Relaxed structures: I-42d CuAlSe2(101) on Fm-3m NaBr(110)

3 cells of CuAlSe2(101) on 4 of NaBr(110), with [13-1] along [1-1-1]; the film is strained by −0.4% and −4.6% in the plane and +2.2% along its normal. The learned potential PET-MAD placed the film on the substrate, for up to three pairs of terminations. DFT then relaxed up to 6 Å on each side of the interface, with the rest of the substrate held and the rest of the film rigid, and the same atoms of each slab alone.

The interface (30 Al, 36 Br, 30 Cu, 36 Na and 60 Se atoms), relaxed in r2SCAN+rVV10:
192
Lattice="8.3299 5.8901 0 -8.3299 5.8901 0 0 0 57.6" pbc="T T F"
Br -4.158 2.943 7.242
Br 0.007 2.943 7.242
Br -4.158 8.834 7.242
Br 0.007 8.834 7.242
Na -4.169 5.89 7.471
Na -0.004 5.89 7.471
Na 4.161 5.89 7.471
Na 8.326 5.89 7.471
Na -2.075 2.946 9.274
Na 2.09 2.946 9.274
Na -2.075 8.836 9.274
Na 2.09 8.836 9.274
Br -6.249 5.889 9.403
Br -2.084 5.889 9.403
Br 2.081 5.889 9.403
Br 6.246 5.889 9.403
Br -4.164 2.944 11.435
Br 0.001 2.944 11.435
Br -4.164 8.834 11.435
Br 0.001 8.834 11.435
Na -4.168 5.889 11.486
Na -0.003 5.889 11.486
Na 4.162 5.889 11.486
Na 8.327 5.889 11.486
Na -2.082 2.945 13.539
Na 2.082 2.945 13.539
Br -6.247 5.89 13.539
Br -2.083 5.89 13.539
Br 2.083 5.89 13.539
Br 6.247 5.89 13.539
Na -2.083 8.835 13.539
Na 2.083 8.835 13.539
Na 0 0 15.621
Br -4.165 2.945 15.621
Br 0 2.945 15.621
Br 4.165 2.945 15.621
Na -4.165 5.89 15.621
Na 0 5.89 15.621
Na 4.165 5.89 15.621
Br 0 8.835 15.621
Na -2.082 2.945 17.704
Na 2.082 2.945 17.704
Br -6.247 5.89 17.704
Br -2.083 5.89 17.704
Br 2.083 5.89 17.704
Br 6.247 5.89 17.704
Na -2.083 8.835 17.704
Na 2.083 8.835 17.704
Br -4.173 2.968 19.66
Br 0.054 2.932 19.796
Na -4.167 5.91 19.76
Na 0.08 5.874 19.768
Br -0.001 8.821 19.835
Na -0.014 11.759 19.782
Br 4.101 2.946 19.869
Na 4.161 5.897 19.913
Na -2.043 2.827 21.638
Br -1.933 5.991 21.834
Na 2.095 8.781 21.811
Br 6.354 5.764 21.928
Br -6.286 5.963 21.887
Na -2.185 8.873 21.864
Br 2.012 5.829 21.987
Na 1.956 2.995 22.152
Br 4.285 8.641 23.409
Na -4.046 5.551 23.522
Br -0.556 2.816 24.161
Na -8.036 5.88 24.222
Na -0.264 6.276 24.207
Na 4.122 6.002 24.308
Br -4.014 8.632 24.31
Br 0.978 8.876 24.674
Se 1.465 4.976 25.916
Se 6.515 5.142 25.972
Se -4.596 5.146 26.102
Al 0.02 3.247 26.529
Al -2.959 9.077 26.545
Al 2.464 9.159 26.633
Se -1.584 7.195 26.922
Se 1.171 1.281 27.042
Se 3.924 7.358 27.053
Al -3.03 5.512 27.781
Al -0.375 11.444 27.818
Al 2.614 5.57 27.865
Se -1.569 3.692 28.271
Se 3.932 3.636 28.395
Se 1.009 9.596 28.452
Cu -0.385 7.722 28.942
Cu 2.44 1.851 28.999
Cu 5.237 7.862 28.997
Se -4.379 5.999 29.688
Se 1.148 6.008 29.686
Se 6.636 6.053 29.725
Cu -5.874 4.221 30.276
Cu -0.319 4.188 30.269
Cu 5.266 4.181 30.303
Se 1.162 2.427 30.947
Se -1.602 8.3 30.946
Se 3.925 8.34 30.956
Al -0.266 0.633 31.563
Al -3.042 6.523 31.563
Al 2.511 6.523 31.563
Se -1.628 4.741 32.213
Se 3.926 4.741 32.213
Se 1.149 10.631 32.213
Al -3.044 2.96 32.862
Al 2.51 2.96 32.862
Al -0.267 8.85 32.862
Se -1.605 1.184 33.465
Se -4.382 7.074 33.465
Se 1.172 7.074 33.465
Cu -5.855 5.313 34.12
Cu -0.302 5.313 34.12
Cu 5.251 5.313 34.12
Se -4.378 3.541 34.754
Se 1.175 3.541 34.754
Se -1.602 9.431 34.754
Cu -0.3 1.769 35.388
Cu -3.077 7.659 35.388
Cu 2.476 7.659 35.388
Se -7.16 5.895 36.044
Se -1.606 5.895 36.044
Se 3.947 5.895 36.044
Al -3.042 4.12 36.645
Al 2.511 4.12 36.645
Al -0.266 10.01 36.645
Se -1.628 2.337 37.295
Se -4.404 8.228 37.295
Se 1.149 8.228 37.295
Al -5.82 6.447 37.944
Al -0.267 6.447 37.944
Al 5.286 6.447 37.944
Se -4.382 4.671 38.547
Se 1.172 4.671 38.547
Se -1.605 10.561 38.547
Cu -0.302 2.909 39.202
Cu -3.079 8.799 39.202
Cu 2.474 8.799 39.202
Se 1.175 1.137 39.836
Se -1.602 7.027 39.836
Se 3.952 7.027 39.836
Cu -3.077 5.256 40.47
Cu 2.476 5.256 40.47
Cu -0.3 11.146 40.47
Se -1.606 3.492 41.127
Se 3.947 3.492 41.127
Se 1.17 9.382 41.127
Al -5.819 7.607 41.727
Al -0.266 7.607 41.727
Al 5.288 7.607 41.727
Se -4.404 5.824 42.377
Se 1.149 5.824 42.377
Se 6.702 5.824 42.377
Al -0.267 4.043 43.026
Al 5.286 4.043 43.026
Al 2.51 9.934 43.026
Se 1.172 2.268 43.629
Se -1.605 8.158 43.629
Se 3.948 8.158 43.629
Cu -0.302 0.506 44.284
Cu -3.079 6.396 44.284
Cu 2.474 6.396 44.284
Se -1.602 4.624 44.919
Se 3.952 4.624 44.919
Se 1.175 10.514 44.919
Cu -3.062 2.83 45.544
Cu 2.491 2.83 45.544
Cu -0.285 8.72 45.544
Se -4.376 6.95 46.214
Se 1.178 6.95 46.214
Se 6.731 6.95 46.214
Al -5.792 5.159 46.806
Al -0.239 5.159 46.806
Al 5.314 5.159 46.806
Se -4.432 3.306 47.444
Se 1.121 3.306 47.444
Se -1.655 9.196 47.444
Al -0.361 1.577 48.232
Al -3.138 7.467 48.232
Al 2.415 7.467 48.232
Se -7.285 5.544 48.632
Se -1.731 5.544 48.632
Se 3.822 5.545 48.632
Cu -2.681 3.346 49.012
Cu 2.872 3.346 49.012
Cu 0.096 9.236 49.012
Cu -5.64 6.76 49.575
Cu -0.086 6.76 49.575
Cu 5.467 6.76 49.575
Se -1.206 2.144 50.364
Se -3.982 8.034 50.364
Se 1.571 8.034 50.364

The strained slab of I-42d CuAlSe2(101) alone (30 Al, 30 Cu and 60 Se atoms), relaxed in r2SCAN+rVV10:
120
Lattice="8.3299 5.8901 0 -8.3299 5.8901 0 0 0 38.4" pbc="T T F"
Se -4.422 5.011 6.962
Se 1.131 5.012 6.962
Se 6.685 5.011 6.963
Se 1.24 1.321 7.976
Se -1.537 7.21 7.976
Se 4.016 7.211 7.976
Al 0.17 3.359 8.213
Al -2.606 9.249 8.214
Al 2.946 9.249 8.213
Al -3.043 5.578 8.764
Al 2.51 5.579 8.764
Al -0.266 11.469 8.764
Se -1.733 3.692 9.525
Se 3.82 3.692 9.524
Se 1.044 9.582 9.525
Cu 2.333 1.86 10.018
Cu -0.445 7.75 10.018
Cu 5.109 7.75 10.018
Se -4.38 6.065 10.712
Se 1.173 6.065 10.712
Se 6.727 6.065 10.712
Cu -5.813 4.245 11.307
Cu -0.259 4.245 11.307
Cu 5.294 4.245 11.306
Se 1.159 2.444 12.024
Se -1.618 8.334 12.024
Se 3.935 8.334 12.024
Al -0.249 0.632 12.618
Al -3.026 6.522 12.618
Al 2.528 6.522 12.618
Se -1.611 4.74 13.268
Se 3.942 4.74 13.268
Se 1.165 10.63 13.268
Al -3.027 2.959 13.916
Al 2.526 2.959 13.916
Al -0.25 8.849 13.916
Se -1.588 1.183 14.519
Se -4.365 7.073 14.519
Se 1.188 7.073 14.519
Cu -5.839 5.311 15.175
Cu -0.285 5.311 15.175
Cu 5.268 5.311 15.175
Se -4.362 3.54 15.808
Se 1.192 3.54 15.808
Se -1.585 9.43 15.808
Cu -0.284 1.768 16.442
Cu -3.06 7.658 16.442
Cu 2.493 7.658 16.442
Se -7.143 5.894 17.099
Se -1.59 5.894 17.099
Se 3.964 5.894 17.099
Al -3.025 4.119 17.7
Al 2.528 4.119 17.7
Al -0.249 10.009 17.7
Se -1.611 2.336 18.35
Se -4.388 8.226 18.35
Se 1.166 8.226 18.35
Al -5.803 6.446 18.998
Al -0.25 6.446 18.998
Al 5.303 6.446 18.998
Se -4.365 4.67 19.601
Se 1.188 4.67 19.601
Se -1.588 10.56 19.601
Cu -0.286 2.908 20.257
Cu -3.062 8.798 20.257
Cu 2.491 8.798 20.257
Se 1.192 1.136 20.891
Se -1.585 7.026 20.891
Se 3.968 7.026 20.891
Cu -3.06 5.255 21.525
Cu 2.493 5.255 21.525
Cu -0.284 11.145 21.525
Se -1.59 3.491 22.181
Se 3.964 3.491 22.181
Se 1.187 9.381 22.181
Al -5.802 7.606 22.782
Al -0.249 7.606 22.782
Al 5.304 7.606 22.782
Se -4.388 5.823 23.432
Se 1.165 5.823 23.432
Se 6.719 5.823 23.432
Al -0.25 4.042 24.08
Al 5.303 4.042 24.08
Al 2.526 9.932 24.08
Se 1.188 2.267 24.683
Se -1.588 8.157 24.683
Se 3.965 8.157 24.683
Cu -0.285 0.505 25.339
Cu -3.062 6.395 25.339
Cu 2.491 6.395 25.339
Se -1.585 4.623 25.973
Se 3.968 4.623 25.973
Se 1.192 10.513 25.973
Cu -3.045 2.829 26.598
Cu 2.508 2.829 26.598
Cu -0.268 8.719 26.598
Se -4.359 6.949 27.268
Se 1.194 6.949 27.268
Se 6.748 6.949 27.268
Al -5.775 5.158 27.86
Al -0.222 5.158 27.86
Al 5.331 5.158 27.86
Se -4.415 3.305 28.498
Se 1.138 3.305 28.498
Se -1.639 9.195 28.498
Al -0.344 1.576 29.287
Al -3.121 7.466 29.287
Al 2.432 7.466 29.287
Se -7.268 5.543 29.686
Se -1.715 5.543 29.686
Se 3.839 5.543 29.686
Cu -2.664 3.345 30.066
Cu 2.889 3.345 30.066
Cu 0.112 9.235 30.066
Cu -5.623 6.759 30.629
Cu -0.07 6.759 30.629
Cu 5.484 6.759 30.629
Se -1.189 2.143 31.418
Se -3.966 8.033 31.418
Se 1.588 8.033 31.418

The interface (30 Al, 36 Br, 30 Cu, 36 Na and 60 Se atoms), relaxed in r2SCAN+rVV10:
192
Lattice="8.3299 5.8901 0 -8.3299 5.8901 0 0 0 57.6" pbc="T T F"
Br -4.158 2.943 7.198
Br 0.007 2.943 7.198
Br -4.158 8.834 7.198
Br 0.007 8.834 7.198
Na -4.169 5.89 7.427
Na -0.004 5.89 7.427
Na 4.161 5.89 7.427
Na 8.326 5.89 7.427
Na -2.075 2.946 9.23
Na 2.09 2.946 9.23
Na -2.075 8.836 9.23
Na 2.09 8.836 9.23
Br -6.249 5.889 9.359
Br -2.084 5.889 9.359
Br 2.081 5.889 9.359
Br 6.246 5.889 9.359
Br -4.164 2.944 11.391
Br 0.001 2.944 11.391
Na -4.168 5.889 11.442
Na -0.003 5.889 11.442
Na 4.162 5.889 11.442
Na 8.327 5.889 11.442
Br -4.164 8.834 11.391
Br 0.001 8.834 11.391
Na -2.082 2.945 13.495
Na 2.082 2.945 13.495
Br -6.247 5.89 13.495
Br -2.083 5.89 13.495
Br 2.083 5.89 13.495
Br 6.247 5.89 13.495
Na -2.083 8.835 13.495
Na 2.083 8.835 13.495
Na 0 0 15.577
Br -4.165 2.945 15.577
Br 0 2.945 15.577
Br 4.165 2.945 15.577
Na -4.165 5.89 15.577
Na 0 5.89 15.577
Na 4.165 5.89 15.577
Br 0 8.835 15.577
Na -2.082 2.945 17.66
Na 2.082 2.945 17.66
Br -6.247 5.89 17.66
Br -2.083 5.89 17.66
Br 2.083 5.89 17.66
Br 6.247 5.89 17.66
Na -2.083 8.835 17.66
Na 2.083 8.835 17.66
Na -8.296 5.895 19.719
Na -0.032 5.878 19.719
Na 4.182 5.9 19.685
Br 0.009 8.826 19.726
Br 0 2.949 19.762
Na -4.161 5.891 19.75
Br -4.149 8.844 19.76
Br 4.16 8.836 19.773
Br -6.23 5.908 21.824
Br -2.107 5.864 21.849
Br 2.095 5.872 21.752
Br 6.288 5.916 21.759
Na -2.01 8.814 21.849
Na 2.117 2.898 21.864
Na -2.107 2.958 21.912
Na 2.036 8.88 21.882
Na 4.191 5.842 23.585
Na 0.076 5.984 23.714
Na -0.021 11.735 23.835
Br 0.045 2.977 23.902
Br -4.005 8.761 23.936
Br -0.006 8.914 23.901
Na -4.221 5.845 23.999
Br 4.056 8.877 23.982
Cu -2.619 7.928 25.753
Cu 0.464 1.98 26.102
Se -6.385 6.11 26.102
Se -1.178 6.163 26.174
Cu 3.403 7.856 26.155
Se 4.755 5.974 26.257
Cu 0.575 10.567 27.329
Cu -2.336 4.606 27.42
Cu 3.323 4.632 27.495
Se 1.649 8.46 27.559
Se -1.146 2.599 27.659
Se -3.915 8.457 27.696
Al 0.072 6.704 28.098
Al -5.42 6.673 28.18
Al 5.756 6.653 28.236
Se 1.521 4.959 28.879
Se -1.125 10.777 28.92
Se -4.026 4.895 28.958
Al 0.218 3.095 29.55
Al 2.955 8.919 29.525
Al -2.542 8.965 29.562
Se 1.639 1.311 30.139
Se -1.114 7.182 30.131
Se 4.422 7.173 30.151
Cu -2.583 5.41 30.799
Cu 2.942 5.391 30.774
Cu 0.206 11.303 30.828
Se -1.139 3.605 31.435
Se 4.414 3.605 31.435
Se 1.638 9.495 31.435
Cu -5.391 7.724 32.069
Cu 0.162 7.724 32.069
Cu 5.716 7.724 32.069
Se -3.92 5.96 32.725
Se 1.633 5.96 32.725
Se 7.186 5.96 32.725
Al -5.356 4.185 33.326
Al 0.197 4.185 33.326
Al 5.75 4.185 33.326
Se 1.612 2.402 33.976
Se -1.165 8.292 33.976
Se 4.388 8.292 33.976
Al 0.196 0.621 34.625
Al -2.581 6.511 34.625
Al 2.972 6.511 34.625
Se -6.696 4.736 35.227
Se -1.142 4.736 35.227
Se 4.411 4.736 35.227
Cu -2.616 2.974 35.883
Cu 2.937 2.974 35.883
Cu 0.161 8.864 35.883
Se -1.139 1.202 36.517
Se -3.916 7.092 36.517
Se 1.638 7.092 36.517
Cu -5.391 5.32 37.151
Cu 0.162 5.321 37.151
Cu 5.715 5.32 37.151
Se -3.92 3.557 37.807
Se 1.633 3.557 37.807
Se -1.144 9.447 37.807
Al 0.197 1.781 38.408
Al -2.58 7.672 38.408
Al 2.974 7.672 38.408
Se -6.718 5.889 39.058
Se -1.165 5.889 39.058
Se 4.388 5.889 39.058
Al -2.581 4.108 39.707
Al 2.972 4.108 39.707
Al 0.196 9.998 39.707
Se -1.142 2.332 40.31
Se -3.919 8.223 40.31
Se 1.634 8.222 40.31
Cu -5.393 6.461 40.965
Cu 0.16 6.461 40.965
Cu 5.714 6.461 40.965
Se -3.916 4.689 41.599
Se 1.638 4.689 41.599
Se -1.139 10.579 41.599
Cu 0.162 2.917 42.233
Cu -2.614 8.807 42.233
Cu 2.939 8.807 42.233
Se -6.697 7.043 42.89
Se -1.144 7.043 42.89
Se 4.41 7.043 42.89
Al -2.579 5.268 43.491
Al 2.974 5.268 43.491
Al 0.197 11.158 43.491
Se -1.165 3.486 44.141
Se 4.388 3.486 44.141
Se 1.612 9.376 44.141
Al -5.357 7.595 44.789
Al 0.196 7.595 44.789
Al 5.749 7.595 44.789
Se -3.949 5.786 45.371
Se 1.604 5.786 45.371
Se 7.157 5.786 45.371
Cu -5.347 3.976 46.096
Cu 0.206 3.976 46.096
Cu -2.57 9.866 46.096
Se 1.62 2.148 46.686
Se -1.156 8.038 46.686
Se 4.397 8.038 46.686
Cu -0.019 0.461 47.391
Cu -2.795 6.351 47.391
Cu 2.758 6.351 47.391
Se -1.278 4.533 47.871
Se 4.276 4.533 47.871
Se 1.499 10.424 47.871
Al -2.591 2.651 48.631
Al 2.962 2.651 48.631
Al 0.186 8.541 48.631
Al -4.924 4.872 49.181
Al 0.629 4.872 49.181
Al 6.182 4.872 49.181
Se -1.089 1.02 49.433
Se -3.866 6.91 49.433
Se 1.688 6.91 49.433
Se -3.978 3.209 50.427
Se 1.575 3.209 50.427
Se -1.201 9.099 50.427

The strained slab of I-42d CuAlSe2(101) alone (30 Al, 30 Cu and 60 Se atoms), relaxed in r2SCAN+rVV10:
120
Lattice="8.3299 5.8901 0 -8.3299 5.8901 0 0 0 38.4" pbc="T T F"
Se -6.277 6.041 6.979
Se -0.723 6.041 6.979
Se 4.83 6.041 6.979
Cu 0.396 1.444 7.719
Cu -2.381 7.335 7.719
Cu 3.172 7.334 7.72
Cu -2.219 4.846 8.326
Cu 3.334 4.846 8.325
Cu 0.558 10.736 8.326
Se -1.248 2.646 8.696
Se -4.024 8.536 8.696
Se 1.529 8.536 8.696
Al -5.444 6.625 9.113
Al 0.109 6.624 9.113
Al 5.662 6.624 9.113
Se -3.958 4.9 9.896
Se 1.595 4.899 9.896
Se -1.182 10.79 9.896
Al 0.233 3.045 10.541
Al -2.544 8.935 10.541
Al 3.01 8.935 10.541
Se 1.656 1.256 11.13
Se -1.121 7.146 11.13
Se 4.432 7.146 11.13
Cu -2.584 5.375 11.798
Cu 2.97 5.375 11.798
Cu 0.193 11.265 11.798
Se -1.125 3.579 12.426
Se 4.428 3.579 12.426
Se 1.651 9.47 12.426
Cu -5.377 7.698 13.06
Cu 0.176 7.698 13.06
Cu 5.729 7.698 13.06
Se -3.906 5.934 13.716
Se 1.647 5.934 13.716
Se 7.2 5.934 13.716
Al -5.342 4.159 14.317
Al 0.211 4.159 14.317
Al 5.764 4.159 14.317
Se 1.625 2.376 14.967
Se -1.151 8.266 14.967
Se 4.402 8.266 14.967
Al 0.209 0.595 15.616
Al -2.567 6.485 15.616
Al 2.986 6.485 15.616
Se -1.129 4.71 16.218
Se 4.425 4.71 16.218
Se 1.648 10.6 16.218
Cu -2.602 2.948 16.874
Cu 2.951 2.948 16.874
Cu 0.174 8.838 16.874
Se -1.125 1.176 17.508
Se -3.902 7.066 17.508
Se 1.651 7.066 17.508
Cu -5.377 5.294 18.142
Cu 0.176 5.294 18.142
Cu 5.729 5.295 18.142
Se -3.906 3.53 18.798
Se 1.647 3.53 18.798
Se -1.13 9.421 18.798
Al 0.211 1.755 19.399
Al -2.566 7.646 19.399
Al 2.987 7.646 19.399
Se -6.705 5.863 20.049
Se -1.151 5.863 20.049
Se 4.402 5.863 20.049
Al -2.567 4.082 20.698
Al 2.986 4.082 20.698
Al 0.209 9.972 20.698
Se -1.129 2.306 21.301
Se -3.905 8.197 21.301
Se 1.648 8.197 21.301
Cu -5.379 6.435 21.956
Cu 0.174 6.435 21.956
Cu 5.727 6.435 21.956
Se -3.902 4.663 22.59
Se 1.651 4.663 22.59
Se -1.125 10.553 22.59
Cu 0.176 2.891 23.224
Cu -2.601 8.781 23.224
Cu 2.953 8.781 23.224
Se -6.683 7.017 23.881
Se -1.13 7.017 23.881
Se 4.423 7.017 23.881
Al -2.566 5.242 24.481
Al 2.987 5.242 24.481
Al 0.211 11.132 24.481
Se -1.151 3.46 25.131
Se 4.402 3.46 25.131
Se 1.625 9.35 25.131
Al -5.344 7.569 25.78
Al 0.209 7.569 25.78
Al 5.763 7.569 25.78
Se -3.935 5.76 26.362
Se 1.618 5.76 26.362
Se 7.171 5.76 26.362
Cu -5.333 3.95 27.087
Cu 0.22 3.95 27.087
Cu -2.557 9.84 27.087
Se 1.634 2.122 27.677
Se -1.143 8.012 27.677
Se 4.41 8.012 27.677
Cu -0.005 0.435 28.382
Cu -2.781 6.325 28.382
Cu 2.772 6.325 28.382
Se -1.264 4.507 28.862
Se 4.289 4.507 28.862
Se 1.513 10.398 28.862
Al -2.578 2.625 29.622
Al 2.976 2.625 29.622
Al 0.199 8.515 29.622
Al -4.91 4.846 30.172
Al 0.643 4.846 30.172
Al 6.196 4.846 30.172
Se -1.075 0.994 30.424
Se -3.852 6.884 30.424
Se 1.701 6.884 30.424
Se -3.964 3.183 31.418
Se 1.589 3.183 31.418
Se -1.187 9.073 31.418
